Relaxed surfaces of Mo3Os2C (P4132)

Miller indices refer to the conventional cell with roughly a = 6.9 Å. A slab's termination, or an adsorbate's site, needn't be the most stable one. Unless it was free, the lattice is the bulk crystal's, which may come from another functional.

A (110) slab (12 C, 36 Mo and 24 Os atoms), relaxed in r2SCAN with the first 31 atoms held:
72
Lattice="6.8587 0 0 0 9.6997 0 0 0 29.1295" pbc="T T F"
Mo 4.844 0.818 11.745
Mo 3.729 6.457 11.745
Os 2.202 1.735 12.14
Os 6.371 5.539 12.14
C 4.287 8.487 12.14
Os 0.488 0 12.829
Os 1.227 7.275 12.829
Mo 6.559 2.819 12.958
Mo 2.014 4.455 12.958
Mo 5.444 7.669 13.747
Mo 3.13 9.305 13.747
Os 3.917 2.425 13.875
Os 4.656 4.85 13.875
Os 5.632 0.69 14.565
C 0.857 3.637 14.565
Os 2.942 6.585 14.565
Mo 1.415 1.607 14.959
Mo 0.3 5.668 14.959
Mo 0.857 8.487 15.354
C 2.572 0 15.777
Mo 6.001 3.214 15.777
Mo 2.572 4.061 15.777
C 6.001 7.275 15.777
Mo 4.287 8.487 16.201
Mo 3.729 1.607 16.595
Mo 4.844 5.668 16.595
Os 6.371 0.69 16.99
C 4.287 3.637 16.99
Os 2.202 6.585 16.99
Os 1.227 2.425 17.679
Os 0.488 4.85 17.679
Os 6.544 0.535 7.559
Os 2.029 6.739 7.559
Os 1.125 2.451 8.142
Os 0.59 4.824 8.142
Mo 6.571 7.636 8.306
Mo 2.002 9.338 8.306
Mo 5.408 2.798 9.022
Mo 3.166 4.476 9.022
Os 3.882 7.308 9.031
Os 4.692 9.667 9.031
Os 2.983 1.781 9.654
Os 5.591 5.494 9.654
C 0.857 8.487 9.762
Mo 0.294 0.853 10.182
Mo 1.421 6.421 10.182
Mo 0.857 3.637 10.562
C 5.972 2.454 10.939
C 2.601 4.821 10.939
Mo 6.017 8.056 10.995
Mo 2.557 8.919 10.995
Mo 4.287 3.637 11.435
Mo 6.523 7.708 17.788
Mo 2.05 9.267 17.788
Mo 5.429 2.795 18.593
Mo 3.144 4.479 18.593
Os 4.704 0.014 18.749
Os 3.869 7.261 18.749
Os 2.886 1.733 19.533
Os 5.688 5.542 19.533
Mo 0.335 0.801 19.727
Mo 1.38 6.474 19.727
C 0.857 8.487 19.767
Mo 0.857 3.637 20.13
Mo 5.813 8.082 20.448
Mo 2.761 8.892 20.448
C 6.157 2.396 20.751
Mo 4.287 3.637 20.786
C 2.417 4.879 20.751
Mo 4.858 0.837 21.144
Mo 3.716 6.437 21.144
C 4.287 8.487 21.796

A (110) slab (12 C, 36 Mo and 24 Os atoms), relaxed in r2SCAN with the first 27 atoms held:
72
Lattice="6.8587 0 0 0 9.6997 0 0 0 28.7351" pbc="T T F"
Mo 0.3 0.818 11.745
Mo 1.415 6.457 11.745
Mo 0.857 3.637 12.14
C 6.001 2.425 12.563
C 2.572 4.85 12.563
Mo 6.001 8.064 12.563
Mo 2.572 8.911 12.563
Mo 4.287 3.637 12.987
Mo 4.844 0.818 13.382
Mo 3.729 6.457 13.382
Os 2.202 1.735 13.776
Os 6.371 5.539 13.776
C 4.287 8.487 13.776
Os 0.488 0 14.466
Os 1.227 7.275 14.466
Mo 6.559 2.819 14.594
Mo 2.014 4.455 14.594
Mo 5.444 7.669 15.383
Mo 3.13 9.305 15.383
Os 3.917 2.425 15.511
Os 4.656 4.85 15.511
Os 5.632 0.69 16.201
C 0.857 3.637 16.201
Os 2.942 6.585 16.201
Mo 1.415 1.607 16.595
Mo 0.3 5.668 16.595
Mo 0.857 8.487 16.99
Mo 0.857 8.487 7.642
C 2.746 0.028 7.728
C 5.827 7.247 7.728
C 4.287 3.637 7.874
Mo 6.206 3.077 8.011
Mo 2.368 4.198 8.011
Mo 4.287 8.487 8.292
Mo 3.648 1.649 8.539
Mo 4.926 5.626 8.539
Os 6.43 0.668 8.921
Os 2.144 6.607 8.921
Os 1.358 2.408 9.563
Os 0.357 4.867 9.563
Mo 6.577 7.579 9.803
Mo 1.997 9.395 9.803
Os 4.657 0.034 10.591
Mo 5.457 2.803 10.567
Mo 3.116 4.472 10.567
Os 3.916 7.241 10.591
Os 3.019 1.789 11.384
Os 5.555 5.486 11.384
C 0.857 8.487 11.354
Mo 6.003 3.217 17.377
Mo 2.571 4.058 17.377
C 6.047 7.284 17.468
C 2.526 9.69 17.468
Mo 4.287 8.487 17.8
Mo 3.728 1.543 18.258
Mo 4.845 5.732 18.258
Os 6.387 0.731 18.595
C 4.287 3.637 18.591
Os 2.187 6.544 18.595
Os 1.2 2.448 19.477
Os 0.515 4.826 19.477
Mo 6.567 7.769 19.518
Mo 2.006 9.206 19.518
Mo 5.405 2.868 20.119
Mo 3.168 4.407 20.119
Os 4.622 0.012 20.317
Os 3.952 7.263 20.317
Os 3.053 1.835 20.894
Os 5.52 5.44 20.894
Mo 0.171 0.552 21.131
Mo 1.544 6.723 21.131
C 0.857 8.487 21.349

A (100) slab (8 C, 24 Mo and 16 Os atoms), relaxed in r2SCAN:
48
Lattice="6.8587 0 0 0 6.8587 0 0 0 27.6982" pbc="T T F"
Mo 4.137 1.999 7.518
C 5.717 0.884 7.693
Os 2.968 6.303 7.751
Os 4.666 4.524 8.198
C 6.659 4.426 8.271
Mo 0.287 6.473 8.328
Mo 1.824 3.994 8.382
Mo 6.546 2.413 9.015
Os 2.17 1.453 9.086
Mo 4.804 0.369 9.684
Os 3.963 3.045 10.036
Mo 2.609 5.561 10.246
Mo 6.3 4.846 10.493
Os 0.524 0.414 10.824
C 4.446 5.889 11.229
Mo 1.563 3.107 11.293
Os 5.779 2.26 11.654
Mo 3.22 0.873 11.907
Mo 3.936 4.261 12.415
Os 1.338 5.621 12.63
Mo 5.618 6.553 12.922
C 2.671 2.611 13.014
Os 6.514 3.925 13.4
Mo 0.939 1.466 13.496
Mo 4.368 1.963 14.202
Os 3.084 6.363 14.298
C 6.101 0.819 14.684
Mo 2.189 3.735 14.776
Os 4.767 4.667 15.068
Mo 0.507 6.027 15.283
Mo 6.65 2.557 15.791
Os 2.349 1.169 16.044
Mo 4.992 0.322 16.405
C 1.017 4.399 16.47
Os 3.954 3.015 16.875
Mo 2.871 5.442 17.205
Mo 6.038 4.727 17.453
Os 0.534 0.384 17.662
Mo 1.375 3.061 18.014
Os 5.599 1.977 18.612
Mo 3.117 1.016 18.683
Mo 5.253 6.294 19.316
Mo 3.716 3.815 19.37
C 3.23 5.862 19.427
Os 1.237 5.764 19.5
Os 6.397 3.985 19.947
C 2.288 2.545 20.005
Mo 0.707 1.43 20.18

A (211) slab (16 C, 48 Mo and 32 Os atoms), relaxed in r2SCAN:
96
Lattice="9.6997 0 0 0 11.8796 0 0 0 25.7464" pbc="T T F"
Mo 7.197 3.289 7.614
Mo 7.89 10.298 7.558
Os 8.828 1.253 7.768
C 5.953 10.487 7.806
Mo 1.073 11.175 7.888
Os 0.105 3.614 8.131
Mo 5.209 8.363 8.197
Os 7.8 7.551 8.447
C 2.523 0.479 8.484
Mo 4.079 10.965 8.483
C 5.335 6.373 8.564
Os 2.381 8.815 8.693
Mo 6.458 0.54 8.764
Mo 0.828 6.456 8.773
Os 2.467 4.162 8.887
C 5.892 2.542 8.962
Os 8.066 5.192 9.018
Os 9.606 9.057 9.127
Mo 3.912 1.787 9.264
Mo 5.219 4.527 9.386
Mo 1.122 1.734 9.598
Mo 3.351 6.566 9.72
Os 8.955 11.504 9.72
Mo 6.768 9.754 9.868
Mo 8.056 2.453 10.011
Mo 1.956 10.998 10.392
Mo 6.075 7.122 10.48
Os 4.138 9.156 10.509
C 1.323 6.414 10.692
Mo 0.373 4.426 10.781
Os 4.787 11.633 10.871
Mo 8.916 7.062 11.008
Os 3.096 3.704 11.154
C 0.072 2.413 11.381
Mo 5.664 2.432 11.366
Os 7.26 4.768 11.401
Os 7.212 0.197 11.491
Mo 1.701 8.394 11.515
C 7.359 8.44 11.491
Mo 8.942 9.777 11.822
Os 3.091 1.311 11.896
Os 4.837 5.252 12.022
Mo 0.369 0.521 12.19
C 1.239 10.364 12.285
Mo 2.078 5.823 12.561
Os 4.202 7.637 12.578
Mo 6.065 9.727 12.622
Mo 8.126 2.483 12.829
Mo 3.277 10.386 12.917
Mo 1.215 3.143 13.125
Os 9.052 5.233 13.168
Mo 6.928 7.046 13.186
C 6.089 2.505 13.462
Mo 5.219 0.469 13.557
Os 9.687 7.617 13.725
Mo 4.092 3.093 13.925
Os 7.941 11.558 13.85
Mo 6.551 4.475 14.231
Os 2.362 0.793 14.256
C 2.51 4.429 14.255
Os 2.41 8.101 14.346
Mo 0.814 10.437 14.38
C 4.922 10.456 14.365
Os 7.945 9.166 14.592
Mo 4.066 5.808 14.738
Os 9.637 1.236 14.875
Mo 5.222 8.443 14.965
C 6.173 6.456 15.054
Os 8.988 3.713 15.238
Mo 1.225 5.748 15.267
Mo 6.806 1.872 15.355
Mo 3.207 10.417 15.736
Mo 1.918 3.115 15.879
Os 4.105 1.365 16.026
Mo 8.201 6.304 16.026
Mo 5.971 11.135 16.149
Mo 0.369 8.343 16.361
Mo 8.762 11.083 16.482
Os 4.757 3.813 16.619
Os 3.216 7.678 16.729
C 1.042 10.328 16.784
Os 7.317 8.707 16.859
Mo 1.608 0.45 16.982
Mo 5.678 6.414 16.974
Os 7.231 4.055 17.053
C 0.485 6.497 17.182
C 7.373 0.511 17.262
Mo 8.929 1.905 17.264
Os 2.95 5.318 17.299
Mo 0.359 4.506 17.55
Os 4.954 9.255 17.615
Mo 5.923 1.695 17.859
C 1.104 2.383 17.94
Os 3.978 11.617 17.978
Mo 2.347 9.58 18.133
Mo 3.04 2.571 18.188

A (221) slab (20 C, 60 Mo and 40 Os atoms), relaxed in r2SCAN with the first 38 atoms held:
120
Lattice="9.6997 0 0 4.8498 14.5495 0 0 0 25.8879" pbc="T T F"
Os 7.964 13.281 10.843
Mo 2.031 1.363 10.905
Os 2.425 4.16 10.921
Mo 6.062 11.053 10.891
Mo 8.882 7.932 11.105
Mo 5.244 4.86 11.305
C 10.912 7.275 11.291
Os 9.01 1.268 11.739
C 4.85 12.529 11.862
Mo 10.488 12.529 11.862
Os 4.16 9.24 11.986
C 6.062 3.233 12.434
Mo 10.094 5.648 12.42
Mo 4.032 2.576 12.62
Os 7.275 6.348 12.804
Mo 6.88 9.145 12.82
Mo 6.062 14.004 12.833
Os 7.964 11.776 12.882
C 2.425 1.212 13.006
Mo 6.486 1.212 13.006
Mo 8.093 3.628 12.992
Os 9.7 9.93 12.961
Mo 12.943 13.347 13.019
Os 3.115 5.198 13.129
Os 4.85 7.045 13.05
Mo 1.212 2.97 13.178
Mo 11.73 7.83 13.192
Os 12.125 10.627 13.207
Mo 8.882 14.399 13.391
Mo 5.244 11.326 13.591
C 10.912 13.741 13.577
Os 9.01 7.735 14.025
Mo 5.639 4.446 14.149
C 9.7 4.446 14.149
Os 9.01 1.157 14.272
C 6.062 9.7 14.72
Mo 10.094 12.115 14.706
Mo 4.032 9.042 14.906
Mo 5.522 13.749 7.528
C 9.628 14.51 7.528
Os 9.09 10.9 7.737
C 10.846 4.762 7.795
Mo 5.392 7.161 8.057
C 7.39 2.789 8.217
C 1.162 0.975 8.322
Mo 8.904 4.252 8.267
Mo 6.026 1.195 8.433
Mo 3.069 5.377 8.412
Os 12.068 7.841 8.382
Mo 11.811 10.825 8.419
Os 12.753 13.323 8.43
Os 4.797 11.438 8.512
Mo 3.202 0.395 8.561
Os 7.854 6.849 8.581
Os 9.69 8.645 8.561
Os 7.225 12.213 8.642
Mo 1.641 2.967 8.662
Mo 6.001 4.356 8.667
Mo 6.756 9.48 8.692
Mo 8.923 1.492 8.878
Mo 10.088 12.944 8.888
Os 4.171 9.191 9.376
Os 4.159 2.803 9.645
C 4.854 5.991 9.579
Mo 10.49 6.044 9.563
Mo 5.269 13.72 10.113
C 10.942 11.331 10.162
Mo 8.876 10.613 10.332
Os 7.897 5.308 10.548
Os 12.115 14.463 10.512
Mo 6.947 2.708 10.569
Os 9.699 3.423 10.626
Mo 6.046 7.505 10.617
C 7.241 9.273 10.671
Mo 12.968 11.702 10.741
Os 4.825 0.595 10.755
Mo 3.249 6.825 10.774
Mo 11.335 9.284 10.775
Mo 1.977 1.062 15.081
Mo 10.915 5.908 15.092
Os 7.311 12.732 15.143
Os 3.133 3.685 15.158
Mo 6.494 7.677 15.216
Os 4.837 1.839 15.277
Mo 8.132 5.236 15.306
C 12.101 7.688 15.315
Mo 8.101 10.082 15.335
Os 7.279 2.561 15.439
Mo 10.908 9.45 15.383
Os 4.864 13.506 15.359
Os 12.744 11.653 15.48
Mo 11.746 14.296 15.472
Mo 3.995 6.31 15.683
C 6.078 5.655 15.867
Mo 10.169 3.219 15.979
C 9.722 11.027 16.442
Mo 5.631 10.895 16.5
Os 8.946 14.209 16.461
Os 9.078 7.589 16.65
Mo 5.261 4.109 17.048
Mo 8.927 0.936 17.058
C 1.153 1.55 17.283
Mo 3.079 2.099 17.254
Os 2.431 4.825 17.334
Mo 11.713 7.54 17.318
Os 4.834 8.311 17.433
Os 12.671 10.097 17.407
Mo 10.801 12.65 17.36
Mo 6.453 14.035 17.366
Mo 6.083 1.228 17.508
Os 9.699 5.339 17.508
Os 7.772 3.623 17.554
Mo 6.931 6.243 17.617
Os 7.22 9.03 17.584
Mo 7.898 11.655 17.603
Mo 13.724 12.757 17.726
C 12.211 14.206 17.804
Mo 10.068 9.703 17.855
C 5.969 12.222 18.21
Os 4.291 6.064 18.352

A (210) slab (16 C, 48 Mo and 32 Os atoms), relaxed in r2SCAN:
96
Lattice="6.8587 0 0 0 15.3365 0 0 0 26.5813" pbc="T T F"
Mo 4.007 0.013 7.53
Os 6.475 14.292 7.548
Mo 2.336 2.631 7.685
C 1.962 11.287 7.916
Mo 6.789 11.71 7.894
Mo 2.171 13.366 7.959
C 4.207 1.982 8.09
Os 3.891 10.945 8.147
Os 5.75 9.224 8.23
C 5.884 5.534 8.274
Mo 0.54 6.865 8.422
Os 1.212 0.546 8.535
Mo 4.972 3.788 8.773
C 2.667 7.888 8.798
Os 4.658 13.153 8.815
Mo 1.411 9.498 8.887
Mo 4.302 6.702 9.109
Os 2.137 4.739 9.278
Os 0.465 2.844 9.429
Mo 5.415 0.788 9.549
Mo 0.235 13.72 10.131
Os 2.905 14.724 10.064
Mo 3.115 2.174 10.165
Mo 6.006 11.019 10.215
Mo 3.791 9.299 10.252
Mo 2.378 11.839 10.277
Os 6.345 8.203 10.44
Mo 6.585 5.421 10.453
Mo 1.988 7.14 10.811
Os 3.895 4.855 11.045
Mo 0.817 0.853 11.34
Os 5.538 2.927 11.325
C 4.13 11.126 11.282
C 5.915 14.951 11.331
Os 1.227 9.767 11.565
Mo 4.706 13.147 11.6
Mo 1.391 3.649 11.851
Os 4.626 7.116 11.889
C 0.936 5.739 12.112
Mo 4.281 0.629 12.221
C 2.542 1.875 12.18
Os 2.122 13.93 12.341
Os 0.4 12.065 12.376
Mo 5.388 9.881 12.665
Os 2.938 8.596 13.006
Mo 0.246 7.537 13.125
Mo 3.044 11.42 13.144
Mo 6.007 4.97 13.238
Mo 2.578 5.766 13.343
Mo 6.473 14.653 13.437
Mo 3.676 3.198 13.456
Os 6.367 2.139 13.575
Mo 1.958 0.855 13.916
Os 5.551 12.142 14.241
Os 3.829 14.007 14.205
C 5.971 8.861 14.401
Mo 0.852 10.107 14.36
C 4.365 4.997 14.47
Os 1.197 3.619 14.692
Mo 4.821 7.087 14.73
Os 4.657 0.968 15.017
Mo 1.277 12.925 14.981
Mo 4.247 9.883 15.242
C 2.486 11.121 15.25
Os 2.109 7.809 15.257
C 0.701 14.946 15.299
Os 0.466 5.88 15.537
Mo 5.418 3.596 15.77
Os 2.916 2.532 16.142
Mo 3.155 5.315 16.128
Mo 0.362 1.436 16.329
Mo 5.807 14.233 16.305
Mo 6.544 8.562 16.416
Mo 2.576 15.053 16.366
Os 6.334 11.348 16.517
Mo 3.665 12.352 16.45
Mo 1.985 9.948 17.032
Os 3.894 7.892 17.152
Os 5.566 5.997 17.303
Mo 0.873 4.034 17.473
Mo 4.841 1.237 17.694
C 6.097 2.848 17.784
Mo 1.543 6.948 17.808
Os 1.229 12.919 17.766
Os 4.641 10.189 18.046
Mo 3.969 3.87 18.159
C 2.455 5.202 18.308
Os 2.321 1.511 18.351
Os 0.462 15.128 18.434
C 0.778 8.753 18.492
Mo 5.601 12.706 18.622
Mo 3.36 14.362 18.688
C 5.391 14.785 18.665
Mo 5.766 8.104 18.896
Os 3.045 11.78 19.033
Mo 0.577 10.722 19.051

A (111) slab (12 C, 36 Mo and 24 Os atoms), relaxed in r2SCAN with the first 24 atoms held:
72
Lattice="9.6997 0 0 4.8498 8.4002 0 0 0 25.8156" pbc="T T F"
Mo 1.636 0 11.25
C 7.275 0 11.25
Mo 8.882 1.417 11.25
C 1.212 2.1 11.25
C 6.062 6.3 11.25
Mo 4.032 6.983 11.25
Mo 6.062 1.645 11.894
Mo 3.243 2.328 11.894
Mo 5.244 4.428 11.894
Os 7.964 3.802 12.453
Os 12.125 4.996 12.453
Os 9.01 8.002 12.453
Os 9.7 5.6 12.88
C 4.85 2.8 13.23
Mo 10.488 2.8 13.23
Mo 6.88 6.317 13.23
Mo 11.73 7.683 13.23
Os 0 0 13.579
Os 2.425 0.604 14.006
Os 7.964 1.798 14.006
Os 4.16 5.998 14.006
Mo 5.244 1.172 14.566
Mo 3.243 3.272 14.566
Mo 6.062 3.955 14.566
C 5.944 0.773 7.27
C 2.547 2.866 7.27
C 6.058 4.761 7.27
Mo 3.945 1.443 7.502
Mo 6.477 2.695 7.502
Mo 4.127 4.262 7.502
Mo 10.843 4.278 7.962
Mo 7.983 5.271 7.962
Mo 10.273 7.251 7.962
Os 9.029 2.511 8.539
Os 12.71 6.564 8.539
Os 7.36 7.726 8.539
Os 0 0 8.932
Mo 7.007 0.632 9.158
Mo 1.894 2.016 9.158
Mo 5.649 5.752 9.158
C 9.7 5.6 9.26
Os 4.85 2.8 9.6
Os 4.173 0.372 10.009
Os 7.291 3.428 10.009
Os 3.085 4.6 10.009
Mo 10.177 4.008 10.621
Mo 8.082 5.983 10.621
Mo 10.84 6.81 10.621
C 10.932 3.509 15.233
Mo 8.875 4.171 15.234
C 7.272 5.579 15.233
Mo 11.35 5.6 15.234
Mo 8.874 7.029 15.234
C 10.895 7.713 15.233
Mo 10.078 1.627 15.754
Mo 6.07 7.259 15.754
Mo 12.951 7.914 15.754
Os 3.103 1.033 16.505
Os 7.254 2.171 16.505
Os 4.193 5.196 16.505
Os 4.85 2.8 16.716
C 0 0 17.132
Mo 5.606 0.005 17.115
Mo 2.051 3.542 17.115
Mo 6.892 4.852 17.115
Os 9.7 5.6 17.528
Os 9.184 3.158 17.832
Os 12.073 6.375 17.832
Os 7.842 7.268 17.832
Mo 8.054 0.451 18.236
Mo 1.214 1.2 18.236
Mo 5.282 6.749 18.236

A (310) slab (20 C, 60 Mo and 40 Os atoms), relaxed in r2SCAN:
120
Lattice="6.8587 0 0 0 21.6891 0 0 0 25.4246" pbc="T T F"
Os 1.093 21.112 7.485
C 5.891 4.828 7.734
Mo 6.441 10.969 7.942
Mo 4.699 3.279 7.997
C 5.196 1.333 8.085
Mo 0.513 6.109 8.163
Os 6.318 13.55 8.247
Os 5.769 8.378 8.304
Os 3.782 9.824 8.449
Mo 6.322 16.361 8.381
Mo 5.288 21.035 8.445
Os 0.53 1.705 8.46
Mo 3.882 14.566 8.532
Mo 0.338 19.001 8.549
Mo 2.01 12.374 8.581
Os 2.126 3.648 8.659
C 2.63 7.04 8.681
Mo 2.422 17.235 8.723
Os 2.935 20.032 8.654
Mo 4.294 5.936 8.822
Mo 3.103 1.034 9.037
C 4.347 16.48 8.957
Mo 1.398 8.682 9.055
Os 1.371 14.845 9.239
C 0.943 10.75 9.346
Os 4.525 12.026 9.275
Mo 6.537 4.279 9.842
Mo 4.78 18.24 9.963
C 6.02 19.945 10.007
Mo 0.831 21.284 10.117
Os 5.531 1.671 10.196
Os 3.869 3.626 10.444
Os 6.388 7.015 10.398
Mo 3.768 8.137 10.379
Mo 6.026 9.855 10.436
Mo 1.966 5.866 10.522
Mo 0.269 12.48 10.647
Mo 5.423 14.776 10.586
Os 0.433 16.973 10.595
Mo 2.486 10.65 10.811
Os 2.931 13.464 10.83
Os 2.159 18.892 10.794
Mo 4.301 20.924 10.949
C 2.614 0.544 10.977
Mo 1.375 2.311 10.991
Mo 3.121 16.195 11.172
C 0.873 4.325 11.584
Os 4.646 5.713 11.621
Os 1.26 8.382 11.725
C 4.299 9.788 11.657
Mo 6.596 19.416 11.979
Mo 4.805 11.819 12.093
C 6.068 13.549 12.202
Mo 0.934 14.777 12.227
Os 6.383 0.596 12.42
Os 5.556 16.836 12.412
Mo 3.732 1.643 12.488
Mo 5.933 3.408 12.53
Os 3.913 18.708 12.595
Mo 2.02 20.989 12.621
Mo 5.449 8.291 12.803
Os 0.484 10.573 12.829
Mo 2.503 4.183 12.894
Mo 0.302 5.948 12.936
Os 2.954 6.995 13.005
Os 2.127 12.444 13.013
Mo 4.363 14.504 13.197
C 2.639 15.731 13.223
Mo 1.375 17.462 13.331
Mo 3.167 9.864 13.446
Os 4.689 20.898 13.699
Os 1.217 1.878 13.803
C 4.302 3.266 13.84
C 0.87 19.492 13.767
Mo 6.551 13.085 14.253
Mo 4.804 5.28 14.433
C 6.044 7.047 14.448
Mo 0.872 8.356 14.476
Os 5.588 10.389 14.63
Os 6.36 15.817 14.595
Mo 5.915 18.631 14.613
Os 3.862 12.307 14.83
Mo 1.994 14.504 14.839
Mo 3.699 16.8 14.777
Mo 5.395 1.726 14.902
Os 2.958 0.576 15.027
Os 0.439 3.965 14.98
Mo 2.596 19.425 14.988
Mo 0.338 21.143 15.046
Os 2.102 5.92 15.228
Mo 4.261 7.996 15.307
C 2.591 9.335 15.417
Mo 1.35 11.041 15.462
Mo 3.108 3.312 15.583
Os 1.096 17.254 16.149
C 4.372 18.531 16.078
Os 4.8 14.435 16.185
Mo 6.532 6.557 16.388
Mo 4.828 20.599 16.37
C 0.917 12.801 16.467
Mo 0.864 1.655 16.603
C 6.06 0.552 16.744
Mo 5.851 12.046 16.701
Os 5.556 3.943 16.766
Os 6.365 9.248 16.77
Mo 5.44 16.906 16.844
Mo 3.768 10.279 16.876
Mo 0.453 14.715 16.892
Os 3.96 5.886 16.965
Mo 1.858 8.246 16.98
Mo 2.893 12.919 17.043
Os 0.352 19.456 16.975
Os 2.34 20.903 17.12
Os 2.889 15.73 17.178
Mo 3.943 1.482 17.262
C 1.766 6.258 17.339
Mo 1.27 4.312 17.427
Mo 3.012 18.311 17.483
C 2.462 2.763 17.691
Os 4.523 8.169 17.94

A (111) slab (24 C, 72 Mo and 48 Os atoms), relaxed in r2SCAN:
144
Lattice="9.6997 0 0 0 16.8003 0 0 0 26.4596" pbc="T T F"
C 2.31 5.567 7.247
C 8.596 7.659 7.239
C 8.512 3.629 7.262
Mo 0.743 4.149 7.516
Mo 8.117 5.725 7.469
Mo 0.913 6.981 7.502
Mo 6.613 3.327 8.009
Mo 3.666 4.163 7.956
Mo 9.216 9.462 8.005
Mo 4.547 1.291 8.211
Mo 1.591 11.52 8.155
Mo 8.523 12.344 8.251
Os 5.499 5.954 8.528
Os 2.414 9.168 8.536
Os 1.893 1.687 8.553
Os 0.483 14.28 8.626
Os 7.305 0.625 8.652
Os 6.658 10.211 8.693
Os 4.857 8.466 8.949
Os 0.042 16.755 8.937
Mo 2.944 6.415 9.146
Mo 8.905 2.67 9.174
Mo 7.563 7.725 9.156
C 4.815 2.902 9.283
Mo 2.833 16.046 9.342
C 0.011 11.146 9.353
Mo 4.092 11.242 9.377
Mo 7.628 14.744 9.414
Os 9.69 5.613 9.579
Os 4.801 13.983 9.762
Os 2.406 13.321 9.91
Os 5.416 16.379 9.92
Os 1.746 3.758 9.966
Os 7.27 5.011 10.002
Os 0.697 8.029 9.989
Os 6.582 12.298 10.003
Mo 6.457 2.373 10.58
Mo 4.387 4.45 10.61
Mo 8.499 9.925 10.648
Mo 3.614 1.7 10.689
Mo 1.57 10.688 10.732
Mo 9.305 12.769 10.745
C 2.424 0.003 11.204
Mo 8.073 0.044 11.224
Mo 0.842 1.482 11.216
C 8.49 2.129 11.221
C 3.629 6.354 11.227
Mo 5.664 6.931 11.21
Mo 3.156 8.406 11.223
C 3.638 10.524 11.23
C 7.215 8.361 11.259
Mo 5.664 9.796 11.333
C 8.462 14.705 11.263
Mo 0.814 15.394 11.254
Mo 9.259 3.995 11.853
Mo 1.646 5.989 11.856
Mo 8.568 6.848 11.89
Mo 4.484 12.38 11.947
Mo 3.598 15.125 11.884
Mo 6.454 14.551 11.971
Os 5.53 0.399 12.326
Os 7.274 11.766 12.406
Os 1.756 13.008 12.393
Os 2.399 3.463 12.49
Os 6.615 4.622 12.466
Os 0.688 8.728 12.518
Os 4.855 2.856 12.867
Os 0.005 11.159 12.931
Mo 2.872 0.687 13.212
Mo 7.629 2.052 13.185
C 0.005 5.6 13.23
Mo 4.072 5.6 13.23
Mo 2.872 10.514 13.248
C 4.811 14 13.23
Mo 8.945 14 13.23
Mo 7.629 9.148 13.274
Os 0.005 0.042 13.528
Os 4.855 8.344 13.592
Os 0.688 2.473 13.942
Os 6.615 6.578 13.994
Os 2.399 7.737 13.97
Os 5.53 10.801 14.133
Os 1.756 14.993 14.067
Os 7.274 16.235 14.054
Mo 6.454 13.45 14.488
Mo 4.484 15.62 14.513
Mo 8.568 4.352 14.57
Mo 1.646 5.211 14.603
Mo 9.259 7.206 14.607
Mo 3.598 12.876 14.575
Mo 5.664 1.404 15.127
C 3.638 0.676 15.23
Mo 3.156 2.794 15.236
C 7.215 2.839 15.2
Mo 5.664 4.269 15.249
C 3.629 4.847 15.232
C 8.49 9.071 15.239
Mo 0.842 9.718 15.244
Mo 8.073 11.156 15.236
Mo 0.814 12.606 15.206
C 8.462 13.295 15.197
C 2.424 11.197 15.256
Mo 1.57 0.512 15.728
Mo 9.305 15.232 15.715
Mo 8.499 1.275 15.811
Mo 3.614 9.5 15.771
Mo 4.387 6.75 15.85
Mo 6.457 8.827 15.88
Os 0.697 3.171 16.471
Os 7.27 6.189 16.458
Os 1.746 7.442 16.493
Os 5.416 11.621 16.54
Os 2.406 14.68 16.549
Os 6.582 15.703 16.457
Os 4.801 14.017 16.698
Os 9.69 5.588 16.88
Mo 7.628 13.256 17.046
C 0.011 0.054 17.107
Mo 2.833 11.955 17.117
Mo 4.092 16.759 17.083
C 4.815 8.298 17.177
Mo 7.563 3.475 17.304
Mo 2.944 4.785 17.314
Mo 8.905 8.531 17.286
Os 4.857 2.735 17.51
Os 0.042 11.245 17.523
Os 6.658 0.99 17.767
Os 7.305 10.575 17.808
Os 0.483 13.72 17.834
Os 2.414 2.032 17.924
Os 5.499 5.246 17.931
Os 1.893 9.513 17.907
Mo 4.547 9.909 18.249
Mo 8.523 15.657 18.209
Mo 1.591 16.48 18.305
Mo 9.216 1.739 18.455
Mo 3.666 7.037 18.503
Mo 6.613 7.874 18.451
Mo 0.743 7.051 18.943
Mo 0.913 4.219 18.957
Mo 8.117 5.475 18.99
C 8.596 3.541 19.22
C 2.31 5.633 19.213
C 8.512 7.571 19.198
